Relaxed structures: P63mc ZnO(0001)A on Fm-3m ZrO2(111)

4 cells of ZnO(0001)A on 3 of ZrO2(111), with [2-1-10] along [1-21]; the film is strained by −3.7% and −3.7% in the plane and +3.6% along its normal. The learned potential PET-MAD placed the film on the substrate, for up to three pairs of terminations. DFT then relaxed up to 6 Å on each side of the interface, with the rest of the substrate held and the rest of the film rigid, and the same atoms of each slab alone.

The interface (78 O, 36 Zn and 21 Zr atoms), relaxed in r2SCAN+rVV10:
135
Lattice="0 6.2226 0 -5.3889 -3.1113 0 0 0 57.6" pbc="T T F"
O -5.386 -1.037 7.002
O -3.59 2.074 7.002
O -1.793 5.186 7.002
Zr -3.594 -0.008 7.796
Zr -1.798 3.103 7.796
Zr -0.002 6.214 7.796
O -5.387 1.035 8.536
O -1.794 1.035 8.536
O -3.591 4.146 8.536
O -3.592 -0.002 9.943
O -5.388 3.109 9.943
O -1.796 3.109 9.943
Zr -3.597 -2.076 10.689
Zr -1.801 1.035 10.689
Zr -0.004 4.146 10.689
O -5.388 -1.039 11.418
O -3.592 2.073 11.418
O -1.796 5.184 11.418
O -3.593 -2.074 12.888
O -1.796 1.037 12.888
O 0 4.148 12.888
Zr -1.796 -1.037 13.621
Zr -3.593 2.074 13.621
Zr 0 2.074 13.621
O -3.593 0 14.355
O 0 0 14.355
O -1.796 3.111 14.355
O -1.796 -1.037 15.821
O -3.593 2.074 15.821
O 0 2.074 15.821
Zr -3.593 0 16.555
Zr 0 0 16.555
Zr -1.796 3.111 16.555
O -3.593 -2.074 17.288
O -1.796 1.037 17.288
O 0 4.148 17.288
O -3.593 0 18.755
O 0 0 18.755
O -1.796 3.111 18.755
Zr -3.593 -2.074 19.488
Zr -1.796 1.037 19.488
Zr 0 4.148 19.488
O -1.796 -1.037 20.221
O -3.593 2.074 20.221
O 0 2.074 20.221
O -3.567 -2.03 21.684
O -1.822 1.065 21.666
O -0.008 4.085 21.723
Zr -0.02 2.033 22.382
Zr -1.77 5.192 22.434
Zr -3.629 2.089 22.452
O -0.004 0.016 22.99
O -3.492 0.022 23.247
O -1.889 3.073 23.241
O -5.36 -1.062 24.518
O -1.595 5.166 24.636
O -3.841 2.095 24.708
Zr -3.578 -0.009 25.343
Zr -0.062 0.15 25.39
Zr -1.824 3.089 25.375
O -1.976 1.095 26.12
O -3.329 -1.851 26.257
O -0.184 3.347 26.581
O -5.133 2.822 27.232
Zn -3.914 -1.744 28.261
Zn -4.063 1.594 28.484
Zn -1.028 3.09 28.454
Zn -1.212 -0.027 28.551
O -3.091 -0.039 28.931
O -2.873 3.026 29.061
O -0.232 1.521 29.209
O -0.386 4.629 29.394
Zn -3.029 -0.051 30.989
Zn -2.962 3.062 31.044
Zn -0.276 1.505 31.15
Zn -0.314 4.629 31.3
O -3.848 -1.609 31.816
O -1.268 -0.01 31.844
O -3.849 1.509 31.825
O -1.213 3.031 31.877
Zn -3.891 -1.603 33.799
Zn -1.196 -0.047 33.799
Zn -3.891 1.508 33.799
Zn -1.196 3.064 33.799
O -2.993 -0.048 34.548
O -0.298 1.508 34.548
O -2.993 3.064 34.548
O -0.298 4.619 34.548
Zn -2.993 -0.048 36.496
Zn -0.298 1.508 36.496
Zn -2.993 3.064 36.496
Zn -0.298 4.619 36.496
O -3.89 -1.604 37.244
O -1.196 -0.048 37.244
O -3.89 1.508 37.244
O -1.196 3.063 37.244
Zn -3.891 -1.603 39.19
Zn -1.196 -0.047 39.19
Zn -3.891 1.508 39.19
Zn -1.196 3.064 39.19
O -2.993 -0.048 39.94
O -0.298 1.508 39.94
O -2.993 3.064 39.94
O -0.298 4.619 39.94
Zn -2.993 -0.048 41.888
Zn -0.298 1.508 41.888
Zn -2.993 3.064 41.888
Zn -0.298 4.619 41.888
O -3.89 -1.604 42.636
O -1.196 -0.048 42.636
O -3.89 1.508 42.636
O -1.196 3.063 42.636
Zn -3.891 -1.603 44.582
Zn -1.196 -0.047 44.582
Zn -3.891 1.508 44.582
Zn -1.196 3.064 44.582
O -2.993 -0.048 45.331
O -0.298 1.508 45.331
O -2.993 3.064 45.331
O -0.298 4.619 45.331
Zn -2.996 -0.051 47.272
Zn -0.304 1.518 47.281
Zn -2.983 3.063 47.283
Zn -0.307 4.61 47.281
O -3.885 -1.592 48.036
O -1.213 -0.046 48.03
O -3.885 1.494 48.03
O -1.196 3.064 47.983
Zn -4.001 -1.795 49.972
Zn -0.981 -0.044 49.964
Zn -4.005 1.694 49.964
Zn -1.196 3.065 50.011
O -0.314 1.535 50.638
O -2.964 3.058 50.635
O -0.317 4.596 50.639

The strained slab of P63mc ZnO(0001)A alone (36 O and 36 Zn atoms), relaxed in r2SCAN+rVV10:
72
Lattice="0 6.2226 0 -5.3889 -3.1113 0 0 0 38.4" pbc="T T F"
O -2.129 4.623 7.463
Zn -3.77 -1.599 8.542
Zn -1.308 -0.178 8.542
Zn -1.308 3.201 8.542
O -0.332 1.512 9.026
Zn -3.925 1.512 9.236
O -3.017 -0.061 9.561
O -3.018 3.084 9.561
O -0.352 4.623 9.561
Zn -0.333 1.511 11.14
Zn -3.01 -0.074 11.498
Zn -3.01 3.096 11.498
Zn -0.367 4.623 11.498
O -4.005 -1.6 12.122
O -1.191 0.025 12.122
O -1.191 2.998 12.122
O -3.925 1.511 12.158
Zn -3.926 -1.601 14.086
Zn -1.231 -0.045 14.086
Zn -3.926 1.51 14.086
Zn -1.231 3.066 14.086
O -3.028 -0.046 14.835
O -0.333 1.51 14.835
O -3.028 3.066 14.835
O -0.333 4.621 14.835
Zn -3.028 -0.045 16.783
Zn -0.333 1.51 16.783
Zn -3.028 3.066 16.783
Zn -0.333 4.622 16.783
O -3.925 -1.601 17.532
O -1.231 -0.046 17.532
O -3.925 1.51 17.532
O -1.231 3.065 17.532
Zn -3.926 -1.601 19.478
Zn -1.231 -0.045 19.478
Zn -3.926 1.51 19.478
Zn -1.231 3.066 19.478
O -3.028 -0.046 20.227
O -0.333 1.51 20.227
O -3.028 3.066 20.227
O -0.333 4.621 20.227
Zn -3.028 -0.045 22.175
Zn -0.333 1.51 22.175
Zn -3.028 3.066 22.175
Zn -0.333 4.622 22.175
O -3.925 -1.601 22.923
O -1.231 -0.046 22.923
O -3.925 1.51 22.923
O -1.231 3.065 22.923
Zn -3.926 -1.601 24.869
Zn -1.231 -0.045 24.869
Zn -3.926 1.51 24.869
Zn -1.231 3.066 24.869
O -3.028 -0.046 25.618
O -0.333 1.51 25.618
O -3.028 3.066 25.618
O -0.333 4.621 25.618
Zn -3.031 -0.048 27.559
Zn -0.339 1.52 27.568
Zn -3.018 3.065 27.57
Zn -0.342 4.612 27.568
O -3.92 -1.589 28.323
O -1.248 -0.044 28.317
O -3.92 1.496 28.317
O -1.231 3.066 28.27
Zn -4.036 -1.792 30.26
Zn -1.016 -0.042 30.252
Zn -4.04 1.697 30.251
Zn -1.232 3.067 30.298
O -0.349 1.537 30.925
O -2.999 3.06 30.922
O -0.352 4.599 30.927

The interface (78 O, 36 Zn and 21 Zr atoms), relaxed in r2SCAN+rVV10:
135
Lattice="0 6.2226 0 -5.3889 -3.1113 0 0 0 57.6" pbc="T T F"
O -5.386 -1.037 6.857
O -3.59 2.074 6.857
O -1.793 5.186 6.857
Zr -3.594 -0.008 7.652
Zr -1.798 3.103 7.652
Zr -0.002 6.214 7.652
O -5.387 1.035 8.391
O -1.794 1.035 8.391
O -3.591 4.146 8.391
O -3.592 -0.002 9.799
O -5.388 3.109 9.799
O -1.796 3.109 9.799
Zr -3.597 -2.076 10.545
Zr -1.801 1.035 10.545
Zr -0.004 4.146 10.545
O -5.388 -1.039 11.274
O -3.592 2.073 11.274
O -1.796 5.184 11.274
O -3.593 -2.074 12.744
O -1.796 1.037 12.744
O 0 4.148 12.744
Zr -1.796 -1.037 13.477
Zr -3.593 2.074 13.477
Zr 0 2.074 13.477
O -3.593 0 14.21
O 0 0 14.21
O -1.796 3.111 14.21
O -1.796 -1.037 15.677
O -3.593 2.074 15.677
O 0 2.074 15.677
Zr -3.593 0 16.41
Zr 0 0 16.41
Zr -1.796 3.111 16.41
O -3.593 -2.074 17.144
O -1.796 1.037 17.144
O 0 4.148 17.144
O -3.593 0 18.61
O 0 0 18.61
O -1.796 3.111 18.61
Zr -3.593 -2.074 19.344
Zr -1.796 1.037 19.344
Zr 0 4.148 19.344
O -1.796 -1.037 20.077
O -3.593 2.074 20.077
O 0 2.074 20.077
O -3.603 -2.067 21.555
O -1.785 1.042 21.555
O -0.002 4.136 21.555
Zr -3.592 2.076 22.284
Zr -0.002 2.074 22.288
Zr -1.796 5.184 22.293
O -3.569 0.018 23.031
O -5.385 3.082 23.033
O -1.824 3.123 23.034
O 0 2.075 24.387
O -1.797 -1.037 24.472
O -3.592 2.074 24.478
Zr -3.589 0.011 25.178
Zr -5.382 3.101 25.185
Zr -1.81 3.11 25.189
O -3.662 -2.027 25.877
O -1.721 1.073 25.878
O -0.006 4.067 25.877
Zn -3.699 -1.766 27.91
Zn -1.474 0.979 27.911
Zn -0.202 3.9 27.91
O -3.184 0.222 28.066
O -2.187 3.356 28.054
O -0.01 5.76 28.059
O -5.386 -1.037 28.373
Zn -2.887 0.437 30.041
Zn -5.358 2.286 30.038
Zn -2.52 3.501 30.035
Zn -5.384 -1.037 30.323
O -3.535 -1.206 30.842
O -1.066 0.557 30.843
O -3.588 2.076 30.813
O -0.775 3.76 30.841
Zn -3.588 -1.036 32.789
Zn -0.893 0.519 32.789
Zn -3.588 2.075 32.789
Zn -0.893 3.631 32.789
O -5.385 -1.037 33.538
O -2.69 0.519 33.538
O -5.385 2.075 33.538
O -2.69 3.63 33.538
Zn -5.384 -1.037 35.487
Zn -2.69 0.519 35.487
Zn -5.384 2.075 35.487
Zn -2.69 3.631 35.487
O -3.587 -1.037 36.235
O -0.893 0.519 36.235
O -3.587 2.074 36.235
O -0.893 3.63 36.235
Zn -3.588 -1.036 38.181
Zn -0.893 0.519 38.181
Zn -3.588 2.075 38.181
Zn -0.893 3.631 38.181
O -5.385 -1.037 38.93
O -2.69 0.519 38.93
O -5.385 2.075 38.93
O -2.69 3.63 38.93
Zn -5.384 -1.037 40.878
Zn -2.69 0.519 40.878
Zn -5.384 2.075 40.878
Zn -2.69 3.631 40.878
O -3.587 -1.037 41.626
O -0.893 0.519 41.626
O -3.587 2.074 41.626
O -0.893 3.63 41.626
Zn -3.588 -1.036 43.573
Zn -0.893 0.519 43.573
Zn -3.588 2.075 43.573
Zn -0.893 3.631 43.573
O -5.385 -1.037 44.322
O -2.69 0.519 44.322
O -5.385 2.075 44.322
O -2.69 3.63 44.322
Zn -5.386 -1.037 46.237
Zn -2.719 0.565 46.286
Zn -5.33 2.074 46.285
Zn -2.719 3.584 46.284
O -3.586 -1.036 46.938
O -0.896 0.515 46.937
O -0.897 3.635 46.937
O -3.588 2.075 47.194
Zn -3.699 -1.033 48.866
Zn -0.839 0.612 48.862
Zn -0.844 3.537 48.866
Zn -3.589 2.073 49.289
O -5.388 -1.037 49.659
O -2.639 0.433 49.733
O -2.643 3.719 49.739
O -0.095 5.186 49.739
Zn -1.793 5.187 50.639

The strained slab of P63mc ZnO(0001)A alone (36 O and 36 Zn atoms), relaxed in r2SCAN+rVV10:
72
Lattice="0 6.2226 0 -5.3889 -3.1113 0 0 0 35.84" pbc="T T F"
Zn -3.581 -1.474 6.517
Zn -1.28 0.725 6.517
Zn -0.525 3.858 6.517
O -3.031 0.34 6.822
O 0.001 2.074 6.786
O -5.371 2.456 6.823
O -2.37 3.426 6.822
Zn -2.814 0.49 8.761
Zn -5.35 2.192 8.763
Zn -2.609 3.538 8.762
Zn -5.388 -1.038 8.862
O -3.579 -1.14 9.516
O -0.992 0.558 9.516
O -3.591 2.073 9.547
O -0.815 3.691 9.516
Zn -3.592 -1.039 11.48
Zn -0.897 0.516 11.48
Zn -3.592 2.072 11.48
Zn -0.897 3.628 11.48
O -5.388 -1.04 12.229
O -2.694 0.516 12.229
O -5.388 2.072 12.229
O -2.694 3.627 12.229
Zn -5.388 -1.039 14.177
Zn -2.693 0.516 14.177
Zn -5.388 2.072 14.177
Zn -2.693 3.628 14.177
O -3.591 -1.04 14.925
O -0.897 0.516 14.925
O -3.591 2.071 14.925
O -0.897 3.627 14.925
Zn -3.592 -1.039 16.871
Zn -0.897 0.516 16.871
Zn -3.592 2.072 16.871
Zn -0.897 3.628 16.871
O -5.388 -1.04 17.62
O -2.694 0.516 17.62
O -5.388 2.072 17.62
O -2.694 3.627 17.62
Zn -5.388 -1.039 19.569
Zn -2.693 0.516 19.569
Zn -5.388 2.072 19.569
Zn -2.693 3.628 19.569
O -3.591 -1.04 20.317
O -0.897 0.516 20.317
O -3.591 2.071 20.317
O -0.897 3.627 20.317
Zn -3.592 -1.039 22.263
Zn -0.897 0.516 22.263
Zn -3.592 2.072 22.263
Zn -0.897 3.628 22.263
O -5.388 -1.04 23.012
O -2.694 0.516 23.012
O -5.388 2.072 23.012
O -2.694 3.627 23.012
Zn -0.001 2.072 24.927
Zn -2.723 0.562 24.976
Zn -5.334 2.071 24.975
Zn -2.723 3.581 24.974
O -3.589 -1.039 25.628
O -0.9 0.512 25.627
O -0.901 3.632 25.628
O -3.592 2.072 25.884
Zn -3.702 -1.036 27.556
Zn -0.843 0.609 27.552
Zn -0.848 3.534 27.556
Zn -3.593 2.07 27.98
O -0.003 2.071 28.349
O -2.642 0.43 28.423
O -2.646 3.716 28.429
O -0.099 5.183 28.43
Zn -1.796 5.184 29.329
